Relaxed structures from a DFT study of these cases:
- methoxo(methyl)bis(methylcyclopentadienyl)hafnium adsorbed on a full inhibitor layer of ethanol (bound by EtOH → C2H5O* + ½ H2; 6.7 per nm²) on bare W(110)
- the reaction Hf(MeCp)2Me(OMe) → C14H19HfO* + H* (by C-H scission; Hf(MeCp)2Me(OMe) = methoxo(methyl)bis(methylcyclopentadienyl)hafnium) at a full inhibitor layer of ethanol (bound by EtOH → C2H5O* + ½ H2; 6.7 per nm²) on bare W(110)
- the reaction Hf(MeCp)2Me(OMe) → Hf(MeCp)2(OMe)* + Me* (Hf(MeCp)2Me(OMe) = methoxo(methyl)bis(methylcyclopentadienyl)hafnium) at a full inhibitor layer of ethanol (bound by EtOH → C2H5O* + ½ H2; 6.7 per nm²) on bare W(110)
- the reaction [C2H5O]* + Hf(MeCp)2Me(OMe) → Me* + [C2H5O]Hf(MeCp)2(OMe) (Hf(MeCp)2Me(OMe) = methoxo(methyl)bis(methylcyclopentadienyl)hafnium) at a full inhibitor layer of ethanol (bound by EtOH → C2H5O* + ½ H2; 6.7 per nm²) on bare W(110)
- methoxo(methyl)bis(methylcyclopentadienyl)hafnium adsorbed on a full inhibitor layer of ethanol (bound by EtOH → C2H5O* + ½ H2; 6.7 per nm²), less one molecule per cell, on bare W(110)
- the reaction Hf(MeCp)2Me(OMe) → C14H19HfO* + H* (by C-H scission; Hf(MeCp)2Me(OMe) = methoxo(methyl)bis(methylcyclopentadienyl)hafnium) at a full inhibitor layer of ethanol (bound by EtOH → C2H5O* + ½ H2; 6.7 per nm²), less one molecule per cell, on bare W(110)
- the reaction Hf(MeCp)2Me(OMe) → Hf(MeCp)2(OMe)* + Me* (Hf(MeCp)2Me(OMe) = methoxo(methyl)bis(methylcyclopentadienyl)hafnium) at a full inhibitor layer of ethanol (bound by EtOH → C2H5O* + ½ H2; 6.7 per nm²), less one molecule per cell, on bare W(110)
- the reaction [C2H5O]* + Hf(MeCp)2Me(OMe) → Me* + [C2H5O]Hf(MeCp)2(OMe) (Hf(MeCp)2Me(OMe) = methoxo(methyl)bis(methylcyclopentadienyl)hafnium) at a full inhibitor layer of ethanol (bound by EtOH → C2H5O* + ½ H2; 6.7 per nm²), less one molecule per cell, on bare W(110)

They can include metastable forms and reference structures, such as a clean host or a free molecule. Learned potentials proposed many of the starting structures, and made any amorphous part.

A slab (C20H50O10W84), relaxed in r2SCAN+rVV10 with the first 42 atoms held:
164
Lattice="12.9382 0 0 -5.9863 11.47 0 0 0 25" pbc="T T F"
W 3.862 0.273 6
W 11.586 0.819 6
W 6.373 1.365 6
W 1.159 1.912 6
W 8.883 2.458 6
W 3.669 3.004 6
W -1.545 3.55 6
W 6.179 4.096 6
W 0.965 4.643 6
W 8.69 5.189 6
W 3.476 5.735 6
W -1.738 6.281 6
W 5.986 6.827 6
W 0.772 7.374 6
W 8.497 7.92 6
W 3.283 8.466 6
W -1.931 9.012 6
W 5.793 9.558 6
W 0.579 10.104 6
W -4.635 10.651 6
W 3.09 11.197 6
W 0 0 8.235
W 7.724 0.546 8.235
W 2.51 1.092 8.235
W 10.235 1.639 8.235
W 5.021 2.185 8.235
W -0.193 2.731 8.235
W 7.531 3.277 8.235
W 2.317 3.823 8.235
W 10.042 4.37 8.235
W 4.828 4.916 8.235
W -0.386 5.462 8.235
W 7.338 6.008 8.235
W 2.124 6.554 8.235
W -3.09 7.101 8.235
W 4.635 7.647 8.235
W -0.579 8.193 8.235
W 7.145 8.739 8.235
W 1.931 9.285 8.235
W -3.283 9.832 8.235
W 4.441 10.378 8.235
W -0.772 10.924 8.235
W 6.183 4.098 10.448
W 3.869 0.272 10.492
W 11.577 0.818 10.485
W 6.375 1.374 10.465
W 1.162 1.919 10.467
W 8.895 2.476 10.46
W 3.67 3.012 10.513
W -1.543 3.556 10.484
W 0.961 4.643 10.484
W 8.705 5.198 10.477
W 3.479 5.745 10.485
W -1.736 6.279 10.478
W 5.982 6.831 10.472
W 0.76 7.372 10.475
W 8.514 7.922 10.461
W 3.284 8.46 10.468
W -1.93 9.012 10.479
W 5.771 9.53 10.517
W 0.57 10.084 10.462
W -4.637 10.653 10.456
W 3.09 11.177 10.47
W 7.727 0.543 12.52
W 0.072 0.06 12.615
W 2.419 1.035 12.645
W -0.282 2.723 12.638
W 4.871 4.922 12.64
W 7.295 6.077 12.558
W 2.192 6.496 12.593
W -0.541 8.139 12.645
W 7.12 8.723 12.601
W -3.208 9.858 12.638
W 10.259 1.626 12.666
W 5.145 2.219 12.67
W 7.53 3.234 12.674
W 2.354 3.758 12.7
W 9.98 4.427 12.663
W -0.378 5.458 12.695
W -3.105 7.129 12.694
W 1.926 9.293 12.676
W 4.305 10.362 12.714
W -0.804 10.948 12.684
W 4.64 7.684 12.898
O 3.143 5.18 14.104
O 6.559 10.126 14.125
O 10.235 0.292 14.316
O 5.047 0.884 14.296
O 2.571 2.33 14.301
O 8.716 3.818 14.341
O -0.119 4.066 14.337
O -3.456 8.557 14.308
O 0.629 8.827 14.328
O 4.742 7.706 14.827
H 8.284 0.087 14.971
H 8.08 5.678 14.985
H 0.981 6.974 15.135
H 6.808 1.424 15.217
H 0.846 1.615 15.155
H -2.01 4.076 15.158
H -1.688 8.983 15.277
H -4.781 10.664 15.278
C 9.308 0.141 15.386
C 8.383 4.698 15.407
H 6.692 7.429 15.415
C 7.181 10.195 15.425
C 5.79 1.109 15.49
C 1.796 2.067 15.475
C -0.982 3.846 15.459
C 2.879 5.276 15.525
H 5.67 6.023 15.519
C 0.805 8.002 15.481
C -2.734 8.763 15.52
H 1.818 5.049 15.636
H -0.962 2.779 15.705
H 6.42 3.913 15.681
C 5.68 7.104 15.693
H 3.948 3.444 15.805
H 3.051 6.317 15.789
H 2.871 8.493 15.834
H 7.351 9.174 15.77
H 0.181 10.504 15.775
H 3.502 10.636 15.847
H 2.91 0.285 15.854
H 9.343 2.221 15.861
H -2.46 6.681 15.908
H 5.33 1.956 16.008
H 1.561 3.015 15.959
H 9.292 4.891 15.986
H -0.145 7.994 16.028
H -3.144 9.652 16.01
H 12.194 0.521 16.077
C 7.3 4.13 16.288
C 2.535 1.144 16.413
C 9.426 1.267 16.382
C 3.734 4.353 16.363
H -0.501 5.731 16.387
C -2.858 7.559 16.42
C 1.923 8.479 16.377
C 6.354 10.966 16.415
C -0.178 11.35 16.361
H 5.376 10.507 16.549
C -0.588 4.679 16.66
H 4.673 4.81 16.658
H 9.033 7.368 16.672
H -1.172 11.113 16.742
H 7.621 3.213 16.78
H 1.722 9.472 16.776
H 10.374 1.234 16.919
H 3.384 1.636 16.885
H 8.62 1.194 17.118
H 0.359 4.352 17.095
H 7.033 4.857 17.06
C 5.391 7.433 17.143
H 6.475 0.03 17.214
H 1.863 0.794 17.2
H 2.018 7.794 17.225
H 3.196 4.08 17.275
H -2.299 7.711 17.347
H 5.384 8.511 17.304
H -1.358 4.589 17.431
H 6.864 10.976 17.382
H 4.423 7.039 17.458
H 6.16 6.999 17.788

A slab (C34H70HfO11W84, net moment 1 μB), relaxed in r2SCAN+rVV10 with the first 42 atoms held:
200
Lattice="12.9382 0 0 -5.9863 11.47 0 0 0 32.5" pbc="T T F"
W 3.862 0.273 6
W 11.586 0.819 6
W 6.373 1.365 6
W 1.159 1.912 6
W 8.883 2.458 6
W 3.669 3.004 6
W -1.545 3.55 6
W 6.179 4.096 6
W 0.965 4.643 6
W 8.69 5.189 6
W 3.476 5.735 6
W -1.738 6.281 6
W 5.986 6.827 6
W 0.772 7.374 6
W 8.497 7.92 6
W 3.283 8.466 6
W -1.931 9.012 6
W 5.793 9.558 6
W 0.579 10.104 6
W -4.635 10.651 6
W 3.09 11.197 6
W 0 0 8.235
W 7.724 0.546 8.235
W 2.51 1.092 8.235
W 10.235 1.639 8.235
W 5.021 2.185 8.235
W -0.193 2.731 8.235
W 7.531 3.277 8.235
W 2.317 3.823 8.235
W 10.042 4.37 8.235
W 4.828 4.916 8.235
W -0.386 5.462 8.235
W 7.338 6.008 8.235
W 2.124 6.554 8.235
W -3.09 7.101 8.235
W 4.635 7.647 8.235
W -0.579 8.193 8.235
W 7.145 8.739 8.235
W 1.931 9.285 8.235
W -3.283 9.832 8.235
W 4.441 10.378 8.235
W -0.772 10.924 8.235
W 3.87 0.275 10.489
W 11.58 0.82 10.486
W 6.374 1.39 10.463
W 1.161 1.91 10.47
W 8.895 2.485 10.461
W 3.672 3.016 10.514
W -1.541 3.552 10.484
W 6.186 4.108 10.453
W 0.959 4.64 10.478
W 8.704 5.198 10.484
W 3.479 5.741 10.482
W -1.733 6.279 10.474
W 5.986 6.833 10.484
W 0.758 7.37 10.47
W 8.516 7.925 10.48
W 3.276 8.458 10.455
W -1.931 9.015 10.479
W 5.77 9.537 10.505
W 0.567 10.091 10.456
W -4.641 10.646 10.468
W 3.085 11.194 10.456
W 7.727 0.567 12.516
W 2.429 1.026 12.636
W -0.255 2.707 12.635
W 4.879 4.951 12.647
W 7.272 6.094 12.613
W 2.19 6.483 12.573
W -0.513 8.144 12.645
W 7.116 8.754 12.646
W 1.911 9.332 12.645
W 4.302 10.367 12.636
W 0.085 0.033 12.655
W 10.261 1.615 12.677
W 5.156 2.236 12.676
W 7.542 3.269 12.689
W 2.353 3.755 12.701
W 9.999 4.423 12.658
W -0.371 5.434 12.688
W -3.037 7.119 12.686
W -3.164 9.85 12.657
W -0.791 10.963 12.674
W 4.6 7.72 12.896
H 7.56 7.382 13.904
O 3.15 5.163 14.097
O 10.369 0.217 14.296
O 5.149 0.888 14.296
O 2.685 2.309 14.278
O -0.024 4.035 14.334
O -3.201 8.51 14.322
O 0.72 8.757 14.333
O 6.816 10.111 14.256
O 8.777 3.798 14.353
O 4.523 7.739 14.817
H 6.985 1.401 15.087
H 8.218 5.643 15.117
H 2.201 7.56 15.051
H 2.496 11.354 15.062
H 1.037 1.528 15.217
H -1.891 4.072 15.199
H 0.557 6.909 15.231
H -1.404 9.01 15.22
C 1.17 7.813 15.314
H -4.459 10.735 15.278
C 9.52 0 15.419
C 5.979 1.104 15.434
C 1.984 2.011 15.493
C -0.874 3.762 15.459
C 8.502 4.638 15.474
C 2.924 5.165 15.524
C -2.404 8.657 15.498
C 7.556 10.182 15.477
H -0.907 2.676 15.608
H -1.907 6.584 15.609
H 4.158 3.427 15.74
H 6.522 3.922 15.724
H 1.901 4.819 15.662
H 0.391 10.506 15.691
H 3.182 0.268 15.848
H 2.984 6.2 15.846
H 5.815 6.515 15.837
H 6.227 8.217 15.823
H 7.85 9.166 15.759
H 9.443 2.08 15.89
C 5.387 7.526 15.905
H 3.816 10.508 15.865
H 5.575 1.962 15.978
H 1.74 2.947 15.991
H 9.432 4.764 16.041
H -2.864 9.44 16.114
H 12.468 0.389 16.28
C 7.412 4.058 16.337
C 3.934 4.345 16.279
C -2.345 7.353 16.251
C 0.06 11.347 16.297
C 2.799 1.124 16.404
C 9.627 1.136 16.407
H 4.858 4.897 16.423
H -3.346 7.032 16.538
H -0.221 5.514 16.555
C 6.739 10.838 16.562
C -0.422 4.457 16.728
C 1.143 8.342 16.732
H 5.812 10.292 16.738
H -0.91 11.102 16.732
H 3.647 1.652 16.835
H 7.696 3.092 16.756
H 10.61 1.176 16.876
H 1.827 9.183 16.858
H 0.145 8.657 17.034
H 6.761 0.023 17.112
H 2.17 0.767 17.224
H 8.885 1.022 17.202
H 0.468 4 17.165
H 7.186 4.738 17.163
H -1.749 7.448 17.162
C 4.675 7.746 17.228
H 4.173 8.715 17.231
H 3.536 4.088 17.266
H 3.925 6.98 17.429
H 7.525 7.098 17.444
H 1.461 7.542 17.407
H -1.223 4.396 17.467
H -5.633 10.86 17.497
H 9.659 3.673 18.045
H 5.397 7.732 18.047
C 7.979 7.249 18.418
H 8.148 8.253 18.8
O 8.523 6.213 19.015
C 9.645 3.45 19.101
H -1.19 5.958 19.142
H 7.469 3.218 19.513
H -1.145 3.55 19.679
C 8.486 3.223 19.877
C 10.763 3.403 19.964
C -1.526 6.299 20.126
H -1.594 7.392 20.082
H 6.26 7.131 20.257
Hf 9.39 5.423 20.612
H -0.727 6.057 20.837
H -4.227 8.488 21.128
C 8.901 3.016 21.216
C 10.31 3.126 21.278
C 6.233 6.876 21.319
H 5.647 5.964 21.439
C 8.707 7.587 21.725
H 5.703 7.682 21.833
C 7.605 6.707 21.881
H 8.256 2.794 22.053
H 11.659 1.925 22.425
C 11.175 2.904 22.477
C -3.136 7.078 22.46
H -2.157 7.523 22.526
H -0.971 3.653 22.552
C 8.043 5.641 22.7
H 7.427 4.813 23.016
C 9.399 5.866 23.058
H 10.592 2.93 23.398
H 10.008 5.234 23.686

A slab (C20H50O10W84), relaxed in r2SCAN+rVV10 with the first 42 atoms held:
164
Lattice="12.9382 0 0 -5.9863 11.47 0 0 0 25" pbc="T T F"
W 3.862 0.273 6
W 11.586 0.819 6
W 6.373 1.365 6
W 1.159 1.912 6
W 8.883 2.458 6
W 3.669 3.004 6
W -1.545 3.55 6
W 6.179 4.096 6
W 0.965 4.643 6
W 8.69 5.189 6
W 3.476 5.735 6
W -1.738 6.281 6
W 5.986 6.827 6
W 0.772 7.374 6
W 8.497 7.92 6
W 3.283 8.466 6
W -1.931 9.012 6
W 5.793 9.558 6
W 0.579 10.104 6
W -4.635 10.651 6
W 3.09 11.197 6
W 0 0 8.235
W 7.724 0.546 8.235
W 2.51 1.092 8.235
W 10.235 1.639 8.235
W 5.021 2.185 8.235
W -0.193 2.731 8.235
W 7.531 3.277 8.235
W 2.317 3.823 8.235
W 10.042 4.37 8.235
W 4.828 4.916 8.235
W -0.386 5.462 8.235
W 7.338 6.008 8.235
W 2.124 6.554 8.235
W -3.09 7.101 8.235
W 4.635 7.647 8.235
W -0.579 8.193 8.235
W 7.145 8.739 8.235
W 1.931 9.285 8.235
W -3.283 9.832 8.235
W 4.441 10.378 8.235
W -0.772 10.924 8.235
W 3.868 0.281 10.482
W 11.574 0.805 10.474
W 6.377 1.38 10.465
W 1.162 1.91 10.453
W 8.894 2.47 10.451
W 3.67 3.01 10.492
W -1.532 3.566 10.475
W 6.192 4.111 10.462
W 0.973 4.654 10.463
W 8.691 5.187 10.466
W 3.487 5.753 10.501
W -1.727 6.304 10.47
W 5.994 6.84 10.494
W 0.758 7.362 10.476
W 8.495 7.909 10.472
W 3.281 8.464 10.461
W -1.929 9.023 10.485
W 5.77 9.529 10.519
W 0.567 10.086 10.465
W -4.638 10.649 10.472
W 3.086 11.191 10.473
W 7.729 0.591 12.529
W -0.233 2.697 12.543
W 0.065 0.014 12.637
W 10.084 4.381 12.565
W 4.823 4.918 12.615
W 2.157 6.553 12.578
W -3.095 7.057 12.621
W -3.192 9.861 12.613
W 2.432 1.048 12.665
W 10.25 1.653 12.698
W 5.107 2.229 12.656
W 7.513 3.304 12.682
W 2.313 3.742 12.676
W 7.375 6.044 12.688
W -0.55 8.191 12.7
W 7.149 8.698 12.659
W 1.89 9.324 12.668
W 4.303 10.374 12.663
W -0.792 11.035 12.681
W -0.379 5.457 12.877
W 4.647 7.719 12.911
O 3.112 5.186 14.032
O -2.351 8.384 14.079
O 10.431 0.263 14.298
O 6.841 10.112 14.252
O 5.117 0.856 14.36
O 2.404 2.36 14.351
O 7.339 4.653 14.359
O 0.654 8.88 14.363
O -0.302 5.263 14.803
O 4.686 7.717 14.845
H 0.592 1.638 15.045
H 1.506 7.126 15.045
H 6.937 1.471 15.127
H 9.195 4.29 15.16
H -4.485 10.972 15.198
H 2.656 11.341 15.23
C 6.123 0.771 15.38
C 1.397 2.32 15.368
H 0.95 3.316 15.438
C 8.264 4.804 15.437
C 1.013 8.023 15.446
C -5.303 10.277 15.431
H 0.548 11.226 15.35
C 9.677 0.128 15.496
H 5.221 4.649 15.538
C 3.142 5.179 15.478
H 8.506 5.868 15.549
C -2.448 8.186 15.5
H 4.115 3.282 15.623
H 6.101 6.428 15.594
H 9.341 2.226 15.72
H -1.329 3.71 15.652
H -1.828 7.321 15.745
H -3.489 7.924 15.717
H 6.517 8.124 15.653
H -4.848 9.312 15.672
C -1.12 4.776 15.836
H 2.164 4.838 15.819
H -2.089 5.287 15.801
H 3.281 6.216 15.78
C 5.693 7.423 15.794
H 0.099 7.674 15.93
H 2.858 8.978 15.942
H -2.587 10.289 15.915
C 4.27 4.307 15.952
H 4.101 10.749 16.049
H -0.96 9.634 16.054
C -2.011 9.422 16.244
C 9.725 1.394 16.315
H 12.347 0.265 16.36
C 1.913 8.732 16.425
H 2.472 0.93 16.617
H 10.745 1.637 16.62
H 7.355 3.222 16.587
C 6.805 10.767 16.59
C 1.959 1.889 16.705
C 7.71 4.244 16.73
C 5.583 1.06 16.764
H 1.446 9.646 16.803
H 6.005 10.065 16.815
H 5.227 2.084 16.857
H 4.768 0.384 17.018
H 4.339 4.333 17.044
H 2.667 2.617 17.099
H 6.882 4.846 17.106
H 9.11 1.289 17.213
C -0.485 4.972 17.2
C 5.186 7.515 17.222
H 0.471 4.45 17.278
H 2.12 8.077 17.276
H -2.157 9.284 17.319
H 1.144 1.781 17.425
H -0.31 6.03 17.407
H 4.72 8.483 17.414
H 6.387 0.913 17.492
H 8.497 4.23 17.489
H 4.455 6.74 17.453
H -5.504 10.869 17.478
H 6.028 7.4 17.911
H -1.148 4.578 17.975

A slab (C34H70HfO11W84), relaxed in r2SCAN+rVV10 with the first 42 atoms held:
200
Lattice="12.9382 0 0 -5.9863 11.47 0 0 0 32.5" pbc="T T F"
W 3.862 0.273 6
W 11.586 0.819 6
W 6.373 1.365 6
W 1.159 1.912 6
W 8.883 2.458 6
W 3.669 3.004 6
W -1.545 3.55 6
W 6.179 4.096 6
W 0.965 4.643 6
W 8.69 5.189 6
W 3.476 5.735 6
W -1.738 6.281 6
W 5.986 6.827 6
W 0.772 7.374 6
W 8.497 7.92 6
W 3.283 8.466 6
W -1.931 9.012 6
W 5.793 9.558 6
W 0.579 10.104 6
W -4.635 10.651 6
W 3.09 11.197 6
W 0 0 8.235
W 7.724 0.546 8.235
W 2.51 1.092 8.235
W 10.235 1.639 8.235
W 5.021 2.185 8.235
W -0.193 2.731 8.235
W 7.531 3.277 8.235
W 2.317 3.823 8.235
W 10.042 4.37 8.235
W 4.828 4.916 8.235
W -0.386 5.462 8.235
W 7.338 6.008 8.235
W 2.124 6.554 8.235
W -3.09 7.101 8.235
W 4.635 7.647 8.235
W -0.579 8.193 8.235
W 7.145 8.739 8.235
W 1.931 9.285 8.235
W -3.283 9.832 8.235
W 4.441 10.378 8.235
W -0.772 10.924 8.235
W 8.895 2.476 10.445
W 3.862 0.272 10.492
W 11.576 0.813 10.484
W 6.363 1.366 10.455
W 1.165 1.919 10.463
W 3.67 3.025 10.517
W -1.548 3.545 10.464
W 6.184 4.108 10.471
W 0.967 4.644 10.464
W 8.698 5.207 10.466
W 3.487 5.743 10.52
W -1.74 6.278 10.469
W 5.983 6.814 10.496
W 0.764 7.385 10.453
W 8.5 7.913 10.481
W 3.281 8.462 10.464
W -1.938 9.014 10.483
W 5.771 9.525 10.516
W 0.568 10.089 10.453
W -4.639 10.65 10.468
W 3.09 11.181 10.469
W 7.708 0.526 12.516
W 0.053 0.065 12.614
W -0.278 2.732 12.608
W 7.584 3.219 12.559
W 10.066 4.362 12.626
W -0.367 5.484 12.635
W 2.159 6.505 12.593
W -0.545 8.15 12.622
W 7.096 8.707 12.624
W 2.421 1.045 12.652
W 10.22 1.612 12.69
W 5.121 2.2 12.667
W 2.323 3.774 12.711
W 7.336 6.067 12.672
W -3.119 7.135 12.699
W 1.903 9.299 12.675
W -3.205 9.854 12.657
W 4.289 10.357 12.688
W -0.808 10.957 12.693
W 4.939 4.82 12.766
W 4.621 7.708 12.884
O 3.05 5.229 14.089
O 6.696 10.166 14.17
O 10.291 0.277 14.318
O 5.078 0.878 14.317
O 2.613 2.346 14.306
O 0.588 8.864 14.323
C -1.145 4.231 14.363
O 6.46 5.326 14.434
O -3.354 8.493 14.351
H -0.738 3.248 14.722
H 10.712 4.216 14.695
H 7.281 3.447 14.828
O 4.624 7.537 14.8
H -0.668 5.012 14.992
H 6.915 1.313 15.142
H 8.326 4.86 15.124
H 2.43 11.422 15.112
H 0.925 1.645 15.24
C 7.303 4.488 15.234
H 0.9 7.044 15.222
H -1.66 9.25 15.245
H -4.594 10.856 15.17
C -2.43 8.498 15.447
C 7.407 10.342 15.411
C 9.438 0.186 15.453
C 5.883 1.113 15.468
C 1.878 2.118 15.509
C 2.795 5.32 15.505
H -1.944 7.514 15.46
C 0.79 8.1 15.509
H 9.191 2.309 15.62
H 6.502 7.347 15.592
H 1.771 4.969 15.676
H 2.872 8.582 15.679
H 5.734 8.933 15.706
H 3.92 3.533 15.843
H 2.86 6.373 15.768
C 5.56 7.87 15.803
H 7.665 9.352 15.776
H 3.016 0.362 15.941
H 5.517 2.031 15.94
H 0.137 10.513 15.88
H 12.269 0.601 16.016
H 1.646 3.082 15.969
H 3.782 10.8 16.049
H 4.79 5.045 16.059
H -0.116 8.172 16.12
C 3.845 4.545 16.234
C 9.473 1.464 16.257
C 1.975 8.586 16.3
C 6.605 11.114 16.428
C -0.142 11.415 16.421
C 2.669 1.254 16.463
H 10.475 1.646 16.651
C 6.994 4.426 16.719
H 1.813 9.589 16.691
H 5.717 10.569 16.75
H 3.542 1.78 16.85
C -3.068 8.76 16.795
H -3.469 9.77 16.876
H -1.13 11.274 16.858
H 6.119 3.833 16.971
H -3.857 8.036 17.015
H 8.774 1.409 17.096
H 10.622 3.901 17.125
H 6.872 5.432 17.128
H 2.136 7.918 17.149
H 6.559 0.103 17.234
H -0.229 2.854 17.249
H 7.858 3.981 17.212
C 5.105 7.613 17.229
H 2.051 0.968 17.315
H 3.653 4.511 17.31
H -5.723 11.3 17.313
H 4.794 6.586 17.408
H 4.288 8.276 17.513
H -2.296 8.656 17.563
H -1.579 6.41 17.659
H 5.949 7.825 17.894
C 10.374 4.453 18.017
C -0.032 2.682 18.296
C -2.187 5.782 18.295
H 1.843 3.829 18.646
H 2.578 6.153 18.813
H 11.212 1.375 18.925
H 0.446 7.448 18.871
C 1.069 3.18 19.028
C 9.628 3.973 19.121
C -0.816 1.897 19.178
H 9.194 2.99 19.222
H 2.859 7.769 19.472
C -2.729 6.155 19.558
C 2.355 6.817 19.651
C 0.858 7.018 19.8
H -3.427 8.151 19.88
Hf -0.988 4.309 19.98
H -1.678 7.98 19.981
C 9.514 5.033 20.054
O 0.211 5.826 20.106
C -2.623 7.49 20.217
C -0.2 1.928 20.445
C 0.969 2.728 20.367
H 2.766 6.374 20.56
H 0.667 7.749 20.599
H 9.012 4.979 21.009
H 2.535 3.893 21.239
H -0.584 1.478 21.349
H -2.698 7.405 21.301
C 1.907 3.037 21.486
H 2.565 2.188 21.694
O -1.302 4.124 21.916
H 1.359 3.269 22.4
H -1.023 5.963 22.821
C -1.618 5.044 22.916
H -2.68 5.328 22.893
H -1.415 4.609 23.901

A slab (C19H48O9W84), relaxed in r2SCAN+rVV10 with the first 42 atoms held:
160
Lattice="12.9382 0 0 -5.9863 11.47 0 0 0 32.5" pbc="T T F"
W 3.862 0.273 6
W 11.586 0.819 6
W 6.373 1.365 6
W 1.159 1.912 6
W 8.883 2.458 6
W 3.669 3.004 6
W -1.545 3.55 6
W 6.179 4.096 6
W 0.965 4.643 6
W 8.69 5.189 6
W 3.476 5.735 6
W -1.738 6.281 6
W 5.986 6.827 6
W 0.772 7.374 6
W 8.497 7.92 6
W 3.283 8.466 6
W -1.931 9.012 6
W 5.793 9.558 6
W 0.579 10.104 6
W -4.635 10.651 6
W 3.09 11.197 6
W 0 0 8.235
W 7.724 0.546 8.235
W 2.51 1.092 8.235
W 10.235 1.639 8.235
W 5.021 2.185 8.235
W -0.193 2.731 8.235
W 7.531 3.277 8.235
W 2.317 3.823 8.235
W 10.042 4.37 8.235
W 4.828 4.916 8.235
W -0.386 5.462 8.235
W 7.338 6.008 8.235
W 2.124 6.554 8.235
W -3.09 7.101 8.235
W 4.635 7.647 8.235
W -0.579 8.193 8.235
W 7.145 8.739 8.235
W 1.931 9.285 8.235
W -3.283 9.832 8.235
W 4.441 10.378 8.235
W -0.772 10.924 8.235
W 8.895 2.474 10.445
W 3.862 0.277 10.487
W 11.575 0.81 10.486
W 6.364 1.366 10.454
W 1.163 1.917 10.464
W 3.67 3.026 10.517
W -1.549 3.542 10.463
W 6.187 4.109 10.467
W 0.968 4.643 10.465
W 8.699 5.206 10.465
W 3.488 5.744 10.521
W -1.738 6.277 10.469
W 5.985 6.813 10.498
W 0.764 7.385 10.454
W 8.498 7.912 10.483
W 3.281 8.461 10.466
W -1.937 9.014 10.477
W 5.773 9.523 10.524
W 0.568 10.088 10.453
W -4.641 10.65 10.469
W 3.089 11.179 10.469
W 7.704 0.522 12.517
W 0.052 0.062 12.623
W -0.281 2.729 12.607
W 7.581 3.218 12.557
W 10.064 4.354 12.622
W -0.366 5.482 12.633
W 2.157 6.505 12.59
W -0.556 8.154 12.627
W 7.099 8.7 12.642
W -3.202 9.868 12.637
W 2.417 1.052 12.658
W 10.214 1.607 12.694
W 5.118 2.203 12.663
W 2.323 3.775 12.711
W 7.334 6.055 12.677
W -3.105 7.123 12.686
W 1.897 9.297 12.678
W 4.284 10.356 12.686
W -0.818 10.957 12.688
W 4.937 4.82 12.766
W 4.629 7.713 12.884
O 3.083 5.226 14.08
O 6.724 10.163 14.196
O 10.289 0.272 14.325
O 5.053 0.884 14.311
O 2.581 2.354 14.323
O -3.468 8.55 14.287
O 0.585 8.824 14.326
C -1.145 4.224 14.351
O 6.496 5.336 14.459
H -0.735 3.248 14.719
H 10.717 4.207 14.695
O 4.614 7.546 14.802
H 7.219 3.425 14.877
H -0.663 5.011 14.969
H 6.896 1.262 15.147
H 8.369 4.774 15.056
H 0.971 6.974 15.133
H 2.423 11.399 15.101
H 0.889 1.641 15.237
C 7.334 4.474 15.24
H -4.589 10.872 15.212
H -1.697 8.834 15.29
C 7.411 10.362 15.445
C 9.425 0.177 15.453
C 5.858 1.085 15.467
C 1.825 2.139 15.515
C 2.852 5.304 15.502
C 0.771 8 15.475
C -2.749 8.632 15.515
H 9.146 2.294 15.607
H 6.501 7.433 15.581
H 1.824 4.971 15.678
H -2.526 6.507 15.741
H 5.653 8.975 15.746
H 3.941 3.492 15.801
H 2.941 6.352 15.775
C 5.533 7.9 15.811
H 2.814 8.555 15.784
H 0.032 10.467 15.838
H 7.659 9.38 15.851
H 2.932 0.381 16.04
H 12.237 0.624 15.98
H 5.515 2.005 15.954
H 1.559 3.107 15.951
H -0.174 7.964 16.028
H 4.844 4.976 16.057
H -3.127 9.492 16.079
H 3.769 10.794 16.056
C 3.887 4.494 16.216
C 9.432 1.459 16.254
C -2.926 7.355 16.306
C 1.884 8.513 16.354
C 6.585 11.159 16.428
C -0.204 11.371 16.398
C 2.61 1.312 16.507
H 8.952 7.167 16.496
H 10.419 1.665 16.67
C 7.111 4.501 16.744
H 1.661 9.503 16.748
H 5.703 10.612 16.76
H -1.193 11.262 16.841
H 3.498 1.835 16.855
H 8.717 1.394 17.079
H 6.243 3.938 17.08
H 7.018 5.531 17.093
H 6.51 0.015 17.207
H 7.996 4.067 17.218
C 5.1 7.568 17.228
H 2.019 7.835 17.201
H 3.678 4.442 17.288
H -2.404 7.418 17.265
H -5.751 11.378 17.312
H 1.994 1.084 17.378
H 4.888 6.512 17.377
H 4.225 8.144 17.528
H 5.92 7.84 17.901

A molecule (C15H22HfO2), relaxed in r2SCAN+rVV10:
40
C15H22HfO2
C 0.626 3.11 -1.123
C -0.556 2.359 -1.712
O -0.397 0.978 -1.597
H 0.495 4.189 -1.237
H 1.548 2.816 -1.627
H 0.735 2.879 -0.062
H -1.483 2.684 -1.213
H -0.665 2.615 -2.774
Hf -0.282 -0.471 -0.285
C 0.51 -2.895 -0.419
C 1.592 -2.131 -0.919
C 2.947 -2.012 -0.308
C 1.15 -1.502 -2.103
C -0.186 -1.908 -2.359
C -0.578 -2.776 -1.323
H 0.528 -3.487 0.485
H 2.924 -2.265 0.752
H 3.334 -0.997 -0.404
H 3.65 -2.69 -0.798
H 1.721 -0.804 -2.695
H -0.8 -1.575 -3.181
H -1.539 -3.255 -1.223
C -1.404 -0.507 1.999
C -1.757 0.748 1.432
C -1.39 2.097 1.958
C -2.565 0.478 0.307
C -2.701 -0.922 0.164
C -1.991 -1.532 1.229
H -0.78 -0.649 2.869
H -1.964 2.329 2.86
H -1.602 2.875 1.224
H -0.333 2.16 2.219
H -2.977 1.222 -0.358
H -3.265 -1.429 -0.603
H -1.902 -2.591 1.41
C 1.888 0.582 1.916
O 1.202 0.199 0.777
H 2.79 -0.027 2.057
H 1.273 0.478 2.821
H 2.203 1.631 1.843
